Relaxed surfaces of ZrNi2Be2Ru (Cmmm)

Miller indices refer to the conventional cell with roughly a = 4.8 Å, b = 8.8 Å, c = 3.4 Å. A slab's termination, or an adsorbate's site, needn't be the most stable one. Unless it was free, the lattice is the bulk crystal's, which may come from another functional.

A (010) slab (6 Be, 6 Ni, 3 Ru and 3 Zr atoms), relaxed in r2SCAN with the first 6 atoms held:
18
Lattice="3.2959 0 0 0 4.8039 0 0 0 27.0523" pbc="T T F"
Be 0 2.402 12.052
Ni 1.648 1.201 12.724
Ni 1.648 3.603 12.724
Be 0 0 13.395
Ru 1.648 0 15
Zr 0 2.402 15
Be 0 0 7.537
Ni 1.648 1.134 8.302
Ni 1.648 3.67 8.302
Be 0 2.402 8.717
Ru 1.648 2.402 10.438
Zr 0 0 10.508
Be 0 0 16.562
Ni 1.648 1.205 17.289
Ni 1.648 3.599 17.289
Be 0 2.402 18.001
Zr 0 0 19.247
Ru 1.648 2.402 19.586

A (010) slab (6 Be, 6 Ni, 3 Ru and 3 Zr atoms), relaxed in r2SCAN:
18
Lattice="3.2959 0 0 0 4.8039 0 0 0 28.6573" pbc="T T F"
Ni 1.648 0.479 8.092
Be 0 2.143 8.183
Ru 1.648 2.598 9.662
Zr 0 0.075 10.021
Be 0 2.513 11.326
Ni 1.648 1.351 12.033
Ni 1.648 3.729 12.064
Be 0 0.159 12.749
Ru 1.648 0.163 14.329
Zr 0 2.549 14.329
Be 0 0.159 15.908
Ni 1.648 1.351 16.625
Ni 1.648 3.729 16.593
Be 0 2.513 17.331
Zr 0 0.075 18.637
Ru 1.648 2.598 18.995
Be 0 2.143 20.474
Ni 1.648 0.479 20.565

A (130) slab (10 Be, 10 Ni, 5 Ru and 5 Zr atoms), relaxed in r2SCAN with the first 12 atoms held:
30
Lattice="3.2959 0 0 0 8.5234 0 0 0 26.62" pbc="T T F"
Be 0 2.487 11.275
Ni 1.648 3.861 11.349
Zr 0 8.122 11.349
Be 0 5.235 11.423
Ru 1.648 1.63 12.632
Ni 1.648 5.891 12.632
Be 0 6.548 13.84
Zr 0 3.66 13.914
Ni 1.648 7.922 13.914
Be 0 0.773 13.988
Ni 1.648 1.429 15.197
Ru 1.648 5.691 15.197
Ru 1.648 2.533 7.612
Ni 1.648 5.683 7.642
Be 0 1.235 8.553
Be 0 6.898 8.56
Ni 1.648 8.329 8.756
Zr 0 3.991 8.97
Ni 1.648 1.799 10.016
Ru 1.648 6.189 10.088
Be 0 2.062 16.327
Ni 1.648 3.471 16.403
Zr 0 7.747 16.357
Be 0 4.883 16.53
Ru 1.648 1.341 17.851
Ni 1.648 5.338 17.908
Zr 0 3.283 18.637
Ni 1.648 7.537 18.629
Be 0 6.218 18.92
Be 0 0.335 19.087

A (131) slab (24 Be, 24 Ni, 12 Ru and 12 Zr atoms), relaxed in r2SCAN:
72
Lattice="5.8258 0 0 -0.232 12.2218 0 0 0 27.1477" pbc="T T F"
Ni 0.253 0.534 7.732
Be 4.006 0.222 8.346
Be 5.559 10.652 8.317
Be 5.564 4.654 8.396
Be 3.841 6.401 8.433
Ru 4.834 2.371 8.62
Ni 1.712 11.53 8.622
Ni 1.639 5.613 8.655
Ru 4.966 8.357 8.666
Zr 2.106 2.678 8.771
Zr 1.988 8.744 8.836
Ni 3.78 4.599 9.516
Ni 3.8 10.637 9.53
Ni 0.089 3.858 10.412
Ni 0.053 9.945 10.441
Zr 0.111 0.653 10.458
Ru 3.081 0.677 10.457
Zr -0.008 6.777 10.55
Ru 2.945 6.804 10.527
Be 1.968 4.779 10.579
Be 1.952 10.854 10.596
Be 4.086 2.756 10.697
Be 4.028 8.834 10.695
Ni 2.049 2.849 11.483
Ni 1.993 8.975 11.554
Be 0.054 2.86 12.375
Be -0.024 8.957 12.414
Be 2.028 0.962 12.497
Ni 3.952 1.855 12.615
Ru 1.036 4.944 12.616
Zr 3.976 4.997 12.609
Be 1.915 7.08 12.556
Ni 3.866 7.952 12.649
Ru 0.918 11.067 12.591
Zr 3.883 11.107 12.601
Ni 0.17 1.018 13.546
Ni 0.062 7.108 13.601
Ni 2.192 0.175 14.499
Zr 2.082 3.129 14.539
Ru 5.022 3.183 14.531
Ni 2.106 6.272 14.532
Zr 1.943 9.241 14.546
Be 4.143 1.047 14.592
Ru 4.908 9.281 14.556
Be 4.029 7.164 14.651
Be 0.024 11.391 14.734
Be 0.178 5.267 14.773
Ni 3.833 11.373 15.593
Ni 4.009 5.277 15.665
Be 1.972 5.37 16.451
Be 1.798 11.515 16.453
Ru 3.112 1.322 16.62
Zr 0.24 1.35 16.598
Be 4.09 3.348 16.568
Be 3.874 9.495 16.551
Ni 0.143 4.269 16.736
Ru 2.976 7.449 16.691
Zr 0.121 7.474 16.69
Ni -0.053 10.403 16.707
Ni 2.278 3.528 17.632
Ni 2.026 9.712 17.618
Zr 3.838 11.605 18.311
Zr 3.951 5.449 18.377
Ni 4.418 2.514 18.493
Ru 1.224 5.756 18.528
Ni 4.113 8.819 18.526
Ru 0.86 11.991 18.481
Be 2.217 1.725 18.715
Be 0.493 3.473 18.752
Be 2.052 7.905 18.802
Be 0.267 9.697 18.831
Ni -0.021 7.593 19.415

A (221) slab (24 Be, 24 Ni, 12 Ru and 12 Zr atoms), relaxed in r2SCAN:
72
Lattice="8.1565 0 0 -2.8293 9.898 0 0 0 25.7136" pbc="T T F"
Be 1.466 8.563 7.929
Zr 5.153 9.778 7.926
Ni 0.737 2.517 8.29
Be 2.571 3.515 8.261
Ru 5.515 0.506 8.537
Ni 4.571 2.739 8.472
Be 5.533 6.956 8.532
Ni 3.507 7.854 8.506
Ni -0.535 8.037 8.547
Ru 3.777 5.417 8.565
Be 6.71 2.422 8.751
Zr 2.759 0.682 9.326
Be 5.569 4.341 9.532
Zr 1.164 5.747 9.46
Ni 1.759 8.466 10.043
Ni -2.34 8.515 10.083
Ru -0.063 1.164 10.218
Be 1.442 2.97 10.232
Ni -0.583 3.682 10.238
Be 3.76 9.258 10.158
Ni 3.48 3.677 10.293
Ru -1.39 6.173 10.257
Be -0.266 8.071 10.652
Zr 3.999 6.4 10.969
Zr 5.288 1.595 11.152
Be -1.449 9.841 11.553
Ni 5.834 4.321 11.803
Ru 2.592 1.896 11.933
Ni 1.743 4.314 11.897
Be -0.266 5.053 11.916
Ru 1.183 6.845 11.972
Be 2.632 8.624 12.045
Ni 0.624 9.382 12.056
Ni 4.675 9.353 12.069
Be 3.786 3.841 12.411
Zr -0.078 2.241 12.765
Zr -1.668 7.276 12.949
Be 2.625 5.677 13.303
Ni 1.736 0.164 13.645
Ni 5.786 0.135 13.657
Be 3.778 0.894 13.668
Ru 5.228 2.672 13.741
Be 6.676 4.464 13.798
Ni 4.667 5.203 13.817
Ru 3.819 7.621 13.781
Ni 0.576 5.196 13.91
Be 5.03 9.574 14.161
Zr 1.122 7.922 14.561
Zr 2.412 3.117 14.744
Be 6.676 1.447 15.061
Ni 2.931 5.841 15.421
Ru -0.356 3.345 15.457
Ni -1.163 5.835 15.476
Be 4.968 6.547 15.481
Ru -1.683 8.354 15.495
Be 2.651 0.259 15.556
Ni 0.594 1.002 15.63
Ni 4.651 1.051 15.671
Be 0.841 5.176 16.181
Zr 5.246 3.771 16.254
Zr 3.651 8.835 16.387
Be -0.299 7.095 16.962
Ru 2.634 4.1 17.149
Ni 6.946 1.48 17.167
Ni 2.903 1.663 17.208
Be 0.877 2.561 17.181
Ni 1.839 6.778 17.241
Ru 0.896 9.012 17.177
Ni 5.673 7.001 17.423
Be 3.84 6.002 17.453
Be 4.945 0.954 17.785
Zr -1.572 9.637 17.787

A (001) slab (10 Be, 10 Ni, 5 Ru and 5 Zr atoms), relaxed in r2SCAN with the first 12 atoms held:
30
Lattice="4.8039 0 0 2.4019 4.5524 0 0 0 29.8314" pbc="T T F"
Ru 2.402 0 12.444
Ni 1.201 2.276 12.444
Ni 3.603 2.276 12.444
Zr 0 0 14.092
Be 2.402 1.605 14.092
Be 4.804 2.947 14.092
Ru 2.402 0 15.74
Ni 1.201 2.276 15.74
Ni 3.603 2.276 15.74
Zr 0 0 17.388
Be 2.402 1.605 17.388
Be 4.804 2.947 17.388
Be 2.402 1.65 7.403
Be 4.804 2.902 7.403
Zr 0 0 7.789
Ru 2.402 0 9.069
Ni 1.201 2.276 9.056
Ni 3.603 2.276 9.056
Be 2.402 1.618 10.759
Be 4.804 2.934 10.759
Zr 0 0 10.879
Ru 2.402 0 19.015
Ni 1.201 2.276 18.997
Ni 3.603 2.276 18.997
Be 2.402 1.655 20.66
Be 4.804 2.898 20.66
Zr 0 0 20.789
Ru 2.402 0 22.121
Ni 1.201 2.276 22.298
Ni 3.603 2.276 22.298

A (150) slab (28 Be, 28 Ni, 14 Ru and 14 Zr atoms), relaxed in r2SCAN with the first 30 atoms held:
84
Lattice="6.5917 0 0 0 12.8435 0 0 0 26.9192" pbc="T T F"
Be 0 4.08 11.309
Be 3.296 4.08 11.309
Zr 0 1.265 11.959
Zr 3.296 1.265 11.959
Ni 1.648 7.686 11.959
Ni 4.944 7.686 11.959
Be 0 11.293 12.608
Be 3.296 11.293 12.608
Ru 1.648 3.511 12.81
Ru 4.944 3.511 12.81
Ni 1.648 9.932 12.81
Ni 4.944 9.932 12.81
Be 0 8.572 13.012
Be 3.296 8.572 13.012
Zr 0 5.757 13.662
Zr 3.296 5.757 13.662
Ni 1.648 12.178 13.662
Ni 4.944 12.178 13.662
Be 0 2.942 14.311
Be 3.296 2.942 14.311
Ni 1.648 1.581 14.513
Ni 4.944 1.581 14.513
Ru 1.648 8.003 14.513
Ru 4.944 8.003 14.513
Be 0 0.22 14.715
Be 3.296 0.22 14.715
Ni 1.648 3.827 15.364
Ni 4.944 3.827 15.364
Zr 0 10.249 15.364
Zr 3.296 10.249 15.364
Ru 1.665 3.259 7.784
Ru 4.927 3.259 7.784
Be 0 10.5 7.761
Be 3.296 7.679 7.858
Be 0 8.214 7.932
Ni 1.915 9.324 7.858
Ni 4.676 9.324 7.858
Ni 1.847 11.42 8.629
Ni 4.745 11.42 8.629
Zr 0 5.081 8.745
Zr 3.296 4.965 8.801
Be 3.296 2.202 9.029
Be 0 2.428 9.02
Ru 1.617 7.376 9.354
Ru 4.974 7.376 9.354
Be 0 12.235 9.361
Ni 1.511 0.968 9.454
Ni 5.081 0.968 9.454
Be 3.296 12.657 9.596
Ni 1.655 3.152 10.28
Ni 4.937 3.152 10.28
Zr 3.296 9.614 10.31
Zr 0 9.592 10.392
Be 0 6.788 10.906
Be 3.296 6.822 10.869
Ni 1.657 5.446 11.146
Ni 4.935 5.446 11.146
Ru 1.635 11.893 11.091
Ru 4.956 11.893 11.091
Be 0 7.338 15.926
Ni 1.724 6.063 16.248
Ni 4.868 6.063 16.248
Be 3.296 7.58 16.15
Ru 1.63 12.491 16.285
Ru 4.962 12.491 16.285
Be 3.296 4.605 16.401
Be 0 4.7 16.369
Zr 3.296 1.963 16.716
Zr 0 1.968 16.835
Ni 1.447 8.321 17.218
Ni 5.145 8.321 17.218
Ni 1.898 10.621 17.824
Ni 4.693 10.621 17.824
Be 0 12.041 17.884
Ru 1.648 4.09 17.983
Ru 4.943 4.09 17.983
Be 3.296 8.967 17.996
Be 3.296 12.394 17.982
Be 0 9.61 18.153
Zr 0 6.313 18.347
Zr 3.296 6.065 18.471
Ni 1.819 1.195 18.571
Ni 4.773 1.195 18.571
Be 3.296 2.936 19.163

A (041) slab (24 Be, 24 Ni, 12 Ru and 12 Zr atoms), relaxed in r2SCAN:
72
Lattice="8.3633 0 0 -2.7593 9.2029 0 0 0 26.2377" pbc="T T F"
Zr 0.252 0.037 7.956
Be 4.116 1.267 8.037
Be 2.956 5.871 8.018
Ru 6.292 1.675 8.51
Ni 1.716 4.163 8.495
Ni 1 6.627 8.523
Ru 4.926 6.729 8.47
Ni 2.053 1.899 8.551
Ni 0.106 8.744 8.572
Be 0.024 2.766 8.674
Be -1.145 6.961 8.752
Zr 3.087 8.454 9.44
Zr 4.617 3.852 9.582
Be 0.124 5.034 9.697
Be 1.726 0.471 10.084
Ni -0.253 1.205 10.277
Ru 3.815 1.202 10.285
Ni 7.206 3.391 10.347
Ru 2.397 5.679 10.301
Ni 6.514 5.726 10.359
Ni -2.355 8.037 10.357
Be 4.529 6.459 10.638
Be 6.023 1.656 10.733
Zr 1.812 3.091 11.213
Zr 0.465 7.613 11.269
Be 4.601 8.971 11.737
Be 6.069 4.308 11.939
Ru -0.13 4.959 12.08
Ni 5.297 0.324 12.229
Ru 1.169 0.375 12.237
Ni 4.743 2.67 12.197
Ni 4.064 4.984 12.156
Ni 3.288 7.258 12.16
Be 3.332 1.088 12.525
Be 2.026 5.574 12.611
Zr 7.581 2.247 13.139
Zr 6.147 6.884 13.099
Be 3.339 3.557 13.627
Be 2.033 8.043 13.713
Ni 0.622 6.461 14.041
Ni 0.068 8.808 14.009
Ru 4.196 8.756 14.001
Ni 2.076 1.873 14.078
Ni 1.301 4.147 14.081
Ru 5.494 4.172 14.158
Be -0.704 4.823 14.299
Be 0.763 0.16 14.501
Zr 4.9 1.518 14.969
Zr 3.552 6.041 15.025
Be -0.659 7.475 15.505
Be 0.836 2.672 15.6
Ni 7.719 1.094 15.881
Ni 7.214 3.405 15.878
Ru 2.967 3.452 15.936
Ni 6.522 5.74 15.891
Ru 1.55 7.929 15.952
Ni 5.618 7.926 15.961
Be 3.638 8.66 16.154
Be 5.24 4.097 16.541
Zr 0.748 5.279 16.655
Zr 2.278 0.677 16.798
Be 6.51 2.17 17.486
Be 5.341 6.365 17.563
Ni 5.259 0.388 17.666
Ni 4.364 2.504 17.715
Ni 3.648 4.968 17.742
Ni 3.311 7.232 17.687
Ru -0.927 7.457 17.728
Ru 0.439 2.402 17.768
Be 2.409 3.26 18.22
Be 1.249 7.864 18.2
Zr 5.113 9.094 18.282

A (111) slab (20 Be, 20 Ni, 10 Ru and 10 Zr atoms), relaxed in r2SCAN:
60
Lattice="5.8258 0 0 1.8646 9.5018 0 0 0 28.0209" pbc="T T F"
Ni 1.947 3.615 7.783
Be 3.789 4.663 7.819
Be 7.449 9.229 8.089
Ni 5.579 3.941 8.743
Ni 3.635 8.683 8.808
Ru 0.629 1.646 8.893
Zr 3.609 1.701 8.912
Zr 1.628 6.162 8.983
Ru 4.573 6.437 8.96
Be 5.7 8.339 9.435
Be 1.588 3.507 9.794
Ni 3.574 4.318 9.974
Ni 7.565 9.02 10.152
Be 1.745 0.481 10.502
Be 5.513 5.109 10.586
Ni 5.511 9.439 11.327
Ru 2.707 2.347 11.422
Zr 5.583 2.273 11.433
Zr 3.613 7.108 11.402
Ru 6.503 7.089 11.393
Ni 1.707 4.738 11.481
Be 3.696 4.264 12.144
Be 7.386 9.037 12.303
Ni 1.682 0.336 12.665
Ni 5.55 5.107 12.75
Be 3.654 1.128 13.135
Be 1.593 5.989 13.207
Zr 1.633 3.109 14.01
Ru 4.546 3.109 14.01
Ni 3.51 5.451 13.955
Ru 2.565 7.86 14.01
Zr 5.478 7.86 14.01
Ni 5.581 0.767 14.066
Be 1.672 0.23 14.814
Be 5.437 5.091 14.886
Ni 3.541 1.112 15.271
Ni 1.584 5.882 15.356
Be 3.569 6.683 15.718
Be 5.395 1.954 15.877
Ni 1.559 1.481 16.54
Zr 3.508 3.946 16.588
Ru 6.384 3.871 16.599
Ru 4.453 8.631 16.628
Zr 7.343 8.613 16.619
Ni 5.445 6.281 16.694
Be 3.578 1.11 17.435
Be 1.52 5.738 17.519
Ni 3.391 6.701 17.869
Ni 5.517 1.9 18.047
Be 1.677 2.712 18.227
Be 5.256 7.381 18.586
Zr 1.638 0.057 19.038
Zr 5.482 4.518 19.109
Ru 2.636 4.573 19.128
Ru 6.382 9.284 19.061
Ni 1.495 7.037 19.213
Ni 3.513 2.277 19.278
Be 3.507 6.491 19.931
Be 5.302 1.556 20.202
Ni 1.319 2.603 20.238

A (021) slab (20 Be, 20 Ni, 10 Ru and 10 Zr atoms), relaxed in r2SCAN with the first 18 atoms held:
60
Lattice="6.112 0 0 2.3363 8.8347 0 0 0 28.3483" pbc="T T F"
Be 2.809 1.2 12.446
Be 7.033 5.618 12.446
Ru 0.725 0.31 12.839
Ru 4.949 4.727 12.839
Be 2.865 3.836 13.233
Be 7.089 8.254 13.233
Ni 1.948 2.139 14.174
Zr 5.004 2.139 14.174
Ni 7.116 4.347 14.174
Zr 3.116 6.556 14.174
Ni 6.172 6.556 14.174
Ni 5.229 8.765 14.174
Be 1.032 0.441 15.115
Be 5.256 4.858 15.115
Ru 3.172 3.968 15.509
Ru 7.396 8.385 15.509
Be 1.088 3.077 15.903
Be 5.312 7.494 15.903
Ru 2.25 6.185 7.77
Be 6.397 5.269 7.899
Be 2.3 1.014 8.064
Ni 4.578 5.911 8.796
Ni 3.699 8.081 8.75
Ni 6.479 1.525 8.914
Ni 5.522 3.602 8.974
Zr 2.589 3.856 9.009
Zr 6.825 7.973 8.976
Be 4.442 1.853 9.554
Be 2.77 6.437 9.869
Ru 2.477 1.044 10.199
Ru 6.73 5.505 10.171
Be 0.437 0.091 10.527
Be 4.633 4.701 10.57
Ni 3.761 2.903 11.432
Ni 4.691 0.701 11.452
Zr 6.765 2.891 11.512
Ni 2.769 5.095 11.529
Ni 7.941 7.312 11.545
Zr 4.919 7.334 11.562
Zr 3.244 1.386 16.837
Ni 4.404 5.8 16.803
Zr 7.426 5.778 16.786
Ni 3.464 8.017 16.82
Ni 6.247 1.374 16.917
Ni 5.317 3.576 16.897
Be 3.46 4.187 17.821
Be 7.712 8.411 17.778
Ru 1.419 3.233 18.149
Ru 5.615 7.607 18.178
Be 3.462 6.675 18.479
Be 5.566 2.424 18.795
Zr 1.307 0.421 19.339
Ni 4.487 0.675 19.374
Ni 3.529 2.752 19.434
Zr 5.52 5.14 19.373
Ni 2.534 5.031 19.598
Ni 7.767 7.201 19.553
Be 1.597 3.264 20.284
Be 5.948 7.843 20.45
Ru 3.983 6.927 20.578
